Relaxed surfaces of Be2Co (P-62m)

Miller indices refer to the conventional cell with roughly a = 5.8 Å, c = 2.6 Å. A slab's termination, or an adsorbate's site, needn't be the most stable one. Unless it was free, the lattice is the bulk crystal's, which may come from another functional.

A (11-21) slab (36 Be and 18 Co atoms), relaxed in r2SCAN with the first 18 atoms held:
54
Lattice="6.4063 0 0 -1.7857 6.1524 0 0 0 24.423" pbc="T T F"
Be 5.093 1.095 10.793
Be -0.368 5.196 10.793
Co 4.825 3.316 11.049
Co 1.84 5.558 11.049
Co 0.895 1.191 11.226
Be 3.173 1.693 11.354
Be 0.742 3.519 11.354
Be 4.118 5.483 11.562
Be 2.835 3.775 11.739
Be 2.362 0.302 12.684
Be -0.368 2.353 12.684
Co 4.57 0.664 12.941
Co -0.636 4.574 12.941
Co 1.84 2.45 13.117
Be 4.118 2.951 13.246
Be 1.687 4.777 13.246
Be 0.442 0.589 13.453
Be 3.78 5.033 13.63
Be 4.093 2.601 6.972
Be 1.357 4.656 6.972
Co 2.923 0.601 7.389
Co -0.237 2.975 7.389
Be 5.246 0.843 7.509
Be -0.653 5.273 7.509
Co 3.453 4.598 7.638
Be 2.131 2.837 7.673
Be 0.902 1.201 7.81
Be 5.092 3.936 8.955
Be 2.36 5.987 8.955
Co 3.901 2.077 9.114
Co 0.907 4.325 9.114
Co 4.569 6.084 9.319
Be 2.198 0.458 9.451
Be -0.173 2.238 9.451
Be 3.18 4.235 9.732
Be 1.9 2.53 9.821
Be 3.308 1.558 14.561
Be 0.574 3.611 14.561
Co 5.483 1.948 14.827
Co 0.343 5.809 14.827
Co 2.78 3.702 15.065
Be 5.057 4.237 15.156
Be 2.659 6.038 15.156
Be 1.396 1.859 15.307
Be 0.142 0.189 15.536
Co 3.041 1.002 16.639
Be 4.271 2.898 16.58
Co 0.115 3.2 16.639
Be 1.593 4.91 16.58
Co 3.822 5.089 16.876
Be 5.252 1.129 16.951
Be -0.38 5.359 16.951
Be 2.226 2.964 17.158
Be 0.942 1.254 17.365
